Relaxed structures from a DFT study of Ru(cyclo[CH2CHCHCHCHCH])(CO)3 adsorbed on Ru(0001) precovered with 10.1 O per nm²

They can include metastable forms and reference structures, such as a clean host or a free molecule. Learned potentials proposed many of the starting structures, and made any amorphous part.

A slab (C9H7O19Ru101), relaxed in rev-vdW-DF2 with the first 50 atoms held:
136
Lattice="13.5531 0 0 -6.7765 11.7373 0 0 0 27.5" pbc="T T F"
Ru 0 1.565 6
Ru 2.711 1.565 6
Ru 5.421 1.565 6
Ru 8.132 1.565 6
Ru 10.842 1.565 6
Ru -1.355 3.912 6
Ru 1.355 3.912 6
Ru 4.066 3.912 6
Ru 6.777 3.912 6
Ru 9.487 3.912 6
Ru -2.711 6.26 6
Ru 0 6.26 6
Ru 2.711 6.26 6
Ru 5.421 6.26 6
Ru 8.132 6.26 6
Ru -4.066 8.607 6
Ru -1.355 8.607 6
Ru 1.355 8.607 6
Ru 4.066 8.607 6
Ru 6.776 8.607 6
Ru -5.421 10.955 6
Ru -2.711 10.955 6
Ru 0 10.955 6
Ru 2.711 10.955 6
Ru 5.421 10.955 6
Ru 1.355 0.782 8.138
Ru 4.066 0.782 8.138
Ru 6.777 0.782 8.138
Ru 9.487 0.782 8.138
Ru 12.198 0.782 8.138
Ru 0 3.13 8.138
Ru 2.711 3.13 8.138
Ru 5.421 3.13 8.138
Ru 8.132 3.13 8.138
Ru 10.843 3.13 8.138
Ru -1.355 5.477 8.138
Ru 1.355 5.477 8.138
Ru 4.066 5.477 8.138
Ru 6.777 5.477 8.138
Ru 9.487 5.477 8.138
Ru -2.711 7.825 8.138
Ru 0 7.825 8.138
Ru 2.711 7.825 8.138
Ru 5.421 7.825 8.138
Ru 8.132 7.825 8.138
Ru -4.066 10.172 8.138
Ru -1.355 10.172 8.138
Ru 1.355 10.172 8.138
Ru 4.066 10.172 8.138
Ru 6.777 10.172 8.138
Ru 2.709 1.576 10.237
Ru 8.144 1.578 10.243
Ru -1.356 3.899 10.247
Ru 1.361 3.91 10.244
Ru -5.427 10.971 10.249
Ru 0.012 1.564 10.302
Ru 5.418 1.552 10.264
Ru 10.828 1.565 10.3
Ru 4.051 3.912 10.304
Ru 6.795 3.906 10.26
Ru 9.48 3.901 10.275
Ru 8.131 6.248 10.334
Ru -2.715 6.276 10.267
Ru 0.012 6.263 10.334
Ru 2.709 6.264 10.257
Ru 5.43 6.262 10.257
Ru -4.044 8.591 10.269
Ru -1.363 8.58 10.251
Ru 1.361 8.597 10.258
Ru 4.071 8.591 10.264
Ru 6.77 8.607 10.268
Ru 5.426 10.941 10.299
Ru -2.712 10.955 10.289
Ru 0.005 10.96 10.271
Ru 2.734 10.982 10.304
Ru 1.371 10.145 12.337
Ru 6.707 0.71 12.4
Ru 1.376 0.765 12.397
Ru 4.174 0.761 12.44
Ru -0.019 3.133 12.379
Ru 2.762 3.104 12.415
Ru 5.396 3.147 12.357
Ru 10.873 3.118 12.431
Ru -1.326 5.484 12.444
Ru 1.362 5.472 12.428
Ru 4.054 5.451 12.437
Ru 6.779 5.467 12.442
Ru 0.006 7.825 12.436
Ru 8.137 7.796 12.441
Ru -4.069 10.169 12.429
Ru 6.788 10.209 12.423
Ru -1.356 10.283 12.431
Ru 4.067 10.271 12.448
Ru 9.546 0.717 12.456
Ru 12.191 0.778 12.535
Ru 8.12 3.13 12.46
Ru 9.466 5.484 12.453
Ru -2.707 7.828 12.471
Ru 2.669 7.81 12.47
Ru 5.454 7.819 12.457
O 2.781 1.544 13.641
O 8.096 1.468 13.596
O 1.368 3.867 13.629
O -1.327 8.679 13.634
O 4.061 8.669 13.608
O -1.318 3.887 13.682
O 6.673 3.866 13.664
O 9.503 3.897 13.666
O -2.692 6.245 13.676
O 2.697 6.206 13.699
O 5.436 6.218 13.682
O -4.069 8.611 13.672
O 6.796 8.632 13.668
O 1.32 8.681 13.678
O -5.424 10.993 13.686
O 5.434 0.001 13.83
C 12.715 1.099 14.402
Ru 10.745 0.001 14.764
H 4.999 10.255 14.82
O -0.129 1.482 15.254
C 2.357 10.948 15.38
C 10.147 1.631 15.594
H 6.537 10.348 15.678
H 5.611 8.014 15.798
O 1.361 10.585 15.826
C 5.502 10.195 16.017
O 9.791 2.536 16.203
C 5.139 8.822 16.357
C 4.941 11.275 16.845
H 12.307 0.445 16.975
C 4.203 8.571 17.318
H 3.924 7.54 17.541
C 4.003 10.935 17.863
C 3.619 9.631 18.069
H 3.609 11.73 18.5
H 2.892 9.395 18.847

A slab (C9H7O19Ru101), relaxed in rev-vdW-DF2 with the first 50 atoms held:
136
Lattice="13.5531 0 0 -6.7765 11.7373 0 0 0 27.5" pbc="T T F"
Ru 0 1.565 6
Ru 2.711 1.565 6
Ru 5.421 1.565 6
Ru 8.132 1.565 6
Ru 10.842 1.565 6
Ru -1.355 3.912 6
Ru 1.355 3.912 6
Ru 4.066 3.912 6
Ru 6.777 3.912 6
Ru 9.487 3.912 6
Ru -2.711 6.26 6
Ru 0 6.26 6
Ru 2.711 6.26 6
Ru 5.421 6.26 6
Ru 8.132 6.26 6
Ru -4.066 8.607 6
Ru -1.355 8.607 6
Ru 1.355 8.607 6
Ru 4.066 8.607 6
Ru 6.776 8.607 6
Ru -5.421 10.955 6
Ru -2.711 10.955 6
Ru 0 10.955 6
Ru 2.711 10.955 6
Ru 5.421 10.955 6
Ru 1.355 0.782 8.138
Ru 4.066 0.782 8.138
Ru 6.777 0.782 8.138
Ru 9.487 0.782 8.138
Ru 12.198 0.782 8.138
Ru 0 3.13 8.138
Ru 2.711 3.13 8.138
Ru 5.421 3.13 8.138
Ru 8.132 3.13 8.138
Ru 10.843 3.13 8.138
Ru -1.355 5.477 8.138
Ru 1.355 5.477 8.138
Ru 4.066 5.477 8.138
Ru 6.777 5.477 8.138
Ru 9.487 5.477 8.138
Ru -2.711 7.825 8.138
Ru 0 7.825 8.138
Ru 2.711 7.825 8.138
Ru 5.421 7.825 8.138
Ru 8.132 7.825 8.138
Ru -4.066 10.172 8.138
Ru -1.355 10.172 8.138
Ru 1.355 10.172 8.138
Ru 4.066 10.172 8.138
Ru 6.777 10.172 8.138
Ru 10.856 1.549 10.245
Ru 0.018 6.278 10.246
Ru 8.123 6.276 10.244
Ru 1.353 8.622 10.237
Ru 6.799 8.62 10.249
Ru 0.004 10.955 10.245
Ru -0.004 1.537 10.308
Ru 2.712 1.573 10.274
Ru 5.427 1.569 10.35
Ru 8.146 1.561 10.25
Ru -1.358 3.916 10.276
Ru 1.375 3.914 10.269
Ru 4.056 3.885 10.256
Ru 6.772 3.919 10.254
Ru 9.485 3.907 10.3
Ru 5.436 6.248 10.305
Ru -2.707 6.25 10.263
Ru 2.7 6.255 10.305
Ru -4.083 8.607 10.298
Ru -1.335 8.607 10.3
Ru 4.061 8.597 10.272
Ru -5.43 10.948 10.269
Ru -2.707 10.948 10.253
Ru 5.439 10.948 10.268
Ru 2.699 10.961 10.316
Ru -2.702 7.878 12.329
Ru 6.788 0.779 12.428
Ru 9.48 0.797 12.433
Ru 12.211 0.829 12.431
Ru 0.007 3.094 12.361
Ru 5.419 3.144 12.443
Ru 8.1 3.102 12.416
Ru 10.872 3.24 12.44
Ru 9.581 5.448 12.432
Ru -1.44 5.464 12.426
Ru 1.309 5.461 12.432
Ru 6.822 5.454 12.424
Ru 0.001 7.821 12.402
Ru 2.808 7.805 12.447
Ru 5.342 7.766 12.438
Ru 8.145 7.809 12.4
Ru -1.375 10.145 12.408
Ru 1.403 10.145 12.424
Ru 4.034 10.197 12.368
Ru 1.328 0.772 12.457
Ru 4.101 0.781 12.463
Ru 2.712 3.142 12.486
Ru 4.061 5.584 12.457
Ru -4.049 10.123 12.458
Ru 6.772 10.157 12.482
O 10.873 1.651 13.649
O 6.751 8.524 13.65
O 0.005 10.915 13.644
O 5.316 10.957 13.645
O 2.721 1.549 13.673
O 8.142 1.555 13.697
O 1.257 3.886 13.671
O 6.781 3.913 13.693
O 4.089 3.992 13.665
O -0.084 6.272 13.663
O 8.23 6.256 13.662
O 1.411 8.573 13.665
O -5.405 10.93 13.697
O -2.681 10.892 13.703
O -2.703 4.715 13.844
O 4.066 7.053 13.845
H -2.442 7.23 14.374
H 8.828 7.72 15.275
C -2.549 7.79 15.32
H -0.422 8.064 15.533
H -1.341 9.58 15.655
C -3.835 7.992 15.847
C -1.355 8.504 15.91
O 8.627 4.297 16.133
O -0.506 4.629 16.285
C 9.377 5.086 16.474
C -1.399 5.277 16.572
Ru -2.9 6.386 17.129
C -3.966 8.364 17.224
C -1.516 8.258 17.393
H 8.607 8.533 17.668
H -0.631 8.187 18.029
C -2.764 8.457 18.002
C -3.038 5.61 18.868
H -2.844 8.559 19.087
O 10.442 5.17 19.927

A slab (C9H7O19Ru101), relaxed in rev-vdW-DF2 with the first 50 atoms held:
136
Lattice="13.5531 0 0 -6.7765 11.7373 0 0 0 27.5" pbc="T T F"
Ru 0 1.565 6
Ru 2.711 1.565 6
Ru 5.421 1.565 6
Ru 8.132 1.565 6
Ru 10.842 1.565 6
Ru -1.355 3.912 6
Ru 1.355 3.912 6
Ru 4.066 3.912 6
Ru 6.777 3.912 6
Ru 9.487 3.912 6
Ru -2.711 6.26 6
Ru 0 6.26 6
Ru 2.711 6.26 6
Ru 5.421 6.26 6
Ru 8.132 6.26 6
Ru -4.066 8.607 6
Ru -1.355 8.607 6
Ru 1.355 8.607 6
Ru 4.066 8.607 6
Ru 6.776 8.607 6
Ru -5.421 10.955 6
Ru -2.711 10.955 6
Ru 0 10.955 6
Ru 2.711 10.955 6
Ru 5.421 10.955 6
Ru 1.355 0.782 8.138
Ru 4.066 0.782 8.138
Ru 6.777 0.782 8.138
Ru 9.487 0.782 8.138
Ru 12.198 0.782 8.138
Ru 0 3.13 8.138
Ru 2.711 3.13 8.138
Ru 5.421 3.13 8.138
Ru 8.132 3.13 8.138
Ru 10.843 3.13 8.138
Ru -1.355 5.477 8.138
Ru 1.355 5.477 8.138
Ru 4.066 5.477 8.138
Ru 6.777 5.477 8.138
Ru 9.487 5.477 8.138
Ru -2.711 7.825 8.138
Ru 0 7.825 8.138
Ru 2.711 7.825 8.138
Ru 5.421 7.825 8.138
Ru 8.132 7.825 8.138
Ru -4.066 10.172 8.138
Ru -1.355 10.172 8.138
Ru 1.355 10.172 8.138
Ru 4.066 10.172 8.138
Ru 6.777 10.172 8.138
Ru 8.121 1.563 10.244
Ru 1.362 3.902 10.244
Ru 1.368 8.603 10.245
Ru 4.079 8.589 10.239
Ru 0.003 1.577 10.264
Ru 2.722 1.57 10.298
Ru 5.429 1.559 10.258
Ru 10.828 1.566 10.301
Ru -1.354 3.905 10.268
Ru 4.067 3.914 10.25
Ru 6.786 3.906 10.302
Ru 9.484 3.908 10.252
Ru 0.004 6.249 10.26
Ru -2.702 6.255 10.266
Ru 2.717 6.252 10.331
Ru 5.432 6.272 10.255
Ru 8.141 6.258 10.301
Ru -4.055 8.615 10.261
Ru -1.352 8.598 10.327
Ru 6.772 8.611 10.261
Ru -2.713 10.946 10.251
Ru 5.418 10.941 10.291
Ru -5.421 10.955 10.26
Ru 0.006 10.965 10.264
Ru 2.726 10.962 10.329
Ru 1.355 0.802 12.339
Ru 4.058 0.808 12.442
Ru 0.022 3.095 12.407
Ru 2.685 3.097 12.413
Ru 5.441 3.12 12.402
Ru 10.874 3.125 12.416
Ru 8.122 3.174 12.43
Ru 6.823 5.448 12.385
Ru 4.076 5.49 12.421
Ru 9.433 5.488 12.439
Ru -2.695 7.827 12.429
Ru -0.001 7.808 12.417
Ru 2.73 7.806 12.41
Ru 8.15 7.81 12.416
Ru -1.358 10.145 12.439
Ru 1.347 10.169 12.392
Ru 6.785 10.211 12.416
Ru 9.579 0.727 12.487
Ru 6.795 0.794 12.472
Ru 12.184 0.777 12.526
Ru -1.339 5.505 12.502
Ru 1.386 5.487 12.455
Ru 5.441 7.812 12.465
Ru -4.032 10.2 12.486
Ru 4.067 10.242 12.47
O 8.2 1.593 13.636
O 4.058 3.908 13.625
O 1.369 8.601 13.634
O 4.044 8.621 13.65
O 5.415 1.62 13.686
O -1.329 3.837 13.669
O 1.373 3.859 13.673
O 9.474 3.922 13.664
O 5.508 6.177 13.666
O -2.76 6.291 13.679
O 0.053 6.304 13.712
O -4.043 8.576 13.673
O 6.811 8.63 13.652
O 0.027 10.911 13.662
O -2.677 10.978 13.694
O -5.447 11.08 13.668
C 12.732 1.089 14.389
H 5.131 10.232 14.833
Ru 4.053 11.695 14.781
O -0.081 1.499 15.206
C 2.533 10.774 15.471
C 10.172 1.569 15.601
H 6.675 10.357 15.646
H 5.763 8.017 15.835
C 5.648 10.201 16.011
O 1.64 10.275 15.993
O 9.788 2.471 16.197
C 5.316 8.832 16.404
C 5.101 11.297 16.833
H 12.46 0.476 16.916
C 4.448 8.596 17.428
H 4.2 7.567 17.697
C 4.233 10.97 17.918
C 3.895 9.668 18.189
H 10.639 0.041 18.552
H 3.229 9.441 19.023

A slab (C9H7O19Ru101), relaxed in rev-vdW-DF2 with the first 50 atoms held:
136
Lattice="13.5531 0 0 -6.7765 11.7373 0 0 0 27.5" pbc="T T F"
Ru 0 1.565 6
Ru 2.711 1.565 6
Ru 5.421 1.565 6
Ru 8.132 1.565 6
Ru 10.842 1.565 6
Ru -1.355 3.912 6
Ru 1.355 3.912 6
Ru 4.066 3.912 6
Ru 6.777 3.912 6
Ru 9.487 3.912 6
Ru -2.711 6.26 6
Ru 0 6.26 6
Ru 2.711 6.26 6
Ru 5.421 6.26 6
Ru 8.132 6.26 6
Ru -4.066 8.607 6
Ru -1.355 8.607 6
Ru 1.355 8.607 6
Ru 4.066 8.607 6
Ru 6.776 8.607 6
Ru -5.421 10.955 6
Ru -2.711 10.955 6
Ru 0 10.955 6
Ru 2.711 10.955 6
Ru 5.421 10.955 6
Ru 1.355 0.782 8.138
Ru 4.066 0.782 8.138
Ru 6.777 0.782 8.138
Ru 9.487 0.782 8.138
Ru 12.198 0.782 8.138
Ru 0 3.13 8.138
Ru 2.711 3.13 8.138
Ru 5.421 3.13 8.138
Ru 8.132 3.13 8.138
Ru 10.843 3.13 8.138
Ru -1.355 5.477 8.138
Ru 1.355 5.477 8.138
Ru 4.066 5.477 8.138
Ru 6.777 5.477 8.138
Ru 9.487 5.477 8.138
Ru -2.711 7.825 8.138
Ru 0 7.825 8.138
Ru 2.711 7.825 8.138
Ru 5.421 7.825 8.138
Ru 8.132 7.825 8.138
Ru -4.066 10.172 8.138
Ru -1.355 10.172 8.138
Ru 1.355 10.172 8.138
Ru 4.066 10.172 8.138
Ru 6.777 10.172 8.138
Ru 5.425 1.552 10.244
Ru 9.485 3.929 10.242
Ru 8.134 6.259 10.249
Ru -1.341 8.606 10.245
Ru -5.427 10.949 10.249
Ru 0.015 1.561 10.297
Ru 2.719 1.575 10.258
Ru 8.13 1.579 10.257
Ru 10.835 1.568 10.294
Ru -1.36 3.906 10.268
Ru 1.377 3.926 10.252
Ru 4.056 3.91 10.312
Ru 6.79 3.911 10.312
Ru 5.425 6.249 10.257
Ru -2.72 6.271 10.313
Ru 0.013 6.255 10.266
Ru 2.703 6.253 10.271
Ru -4.059 8.608 10.251
Ru 1.356 8.584 10.308
Ru 4.068 8.615 10.27
Ru 6.784 8.61 10.346
Ru 2.729 10.943 10.252
Ru 5.411 10.927 10.252
Ru -2.713 10.958 10.31
Ru -0.005 10.967 10.279
Ru 1.331 10.16 12.348
Ru 1.382 0.758 12.406
Ru 4.105 0.758 12.441
Ru 6.733 0.767 12.435
Ru 9.456 0.76 12.393
Ru 12.194 0.891 12.44
Ru -0.081 3.077 12.438
Ru 2.689 3.142 12.421
Ru 10.941 3.118 12.446
Ru 5.426 3.175 12.392
Ru 8.162 3.153 12.42
Ru 6.745 5.44 12.425
Ru -1.388 5.512 12.369
Ru 9.544 5.454 12.423
Ru -2.714 7.843 12.431
Ru 2.692 7.822 12.449
Ru 8.138 7.829 12.424
Ru 0.019 7.873 12.438
Ru -4.079 10.177 12.422
Ru -1.329 10.229 12.382
Ru 6.775 10.181 12.437
Ru 4.095 5.418 12.471
Ru 1.343 5.473 12.484
Ru 5.454 7.829 12.458
Ru 4.065 10.178 12.477
O 2.733 1.563 13.65
O 8.121 1.567 13.648
O 8.144 6.228 13.634
O 5.424 1.65 13.675
O 1.293 3.852 13.661
O 9.572 3.893 13.682
O 2.726 6.247 13.688
O 5.453 6.225 13.706
O -0.108 6.275 13.653
O -4.055 8.607 13.682
O 4.075 8.6 13.691
O -1.321 8.728 13.655
O 2.603 10.926 13.663
O -5.426 10.954 13.696
O 5.442 11.041 13.672
O -1.355 2.353 13.846
H 10.552 0.802 14.886
O 6.419 8.991 15.749
O 1.784 9.091 15.831
C 10.597 0.824 15.973
H 12.752 0.794 15.962
H 8.465 0.862 16.191
C 2.697 9.639 16.243
C 5.562 9.581 16.218
C 11.851 0.802 16.581
C 9.355 1.174 16.753
H 9.266 2.265 16.913
Ru 4.166 10.537 17.165
C 9.501 0.396 18.041
C 11.951 0.607 18.001
H 12.915 0.604 18.506
C 4.249 9.198 18.509
H 8.609 0.077 18.584
C 10.731 0.394 18.722
O 4.289 8.416 19.351
H 10.784 0.091 19.77
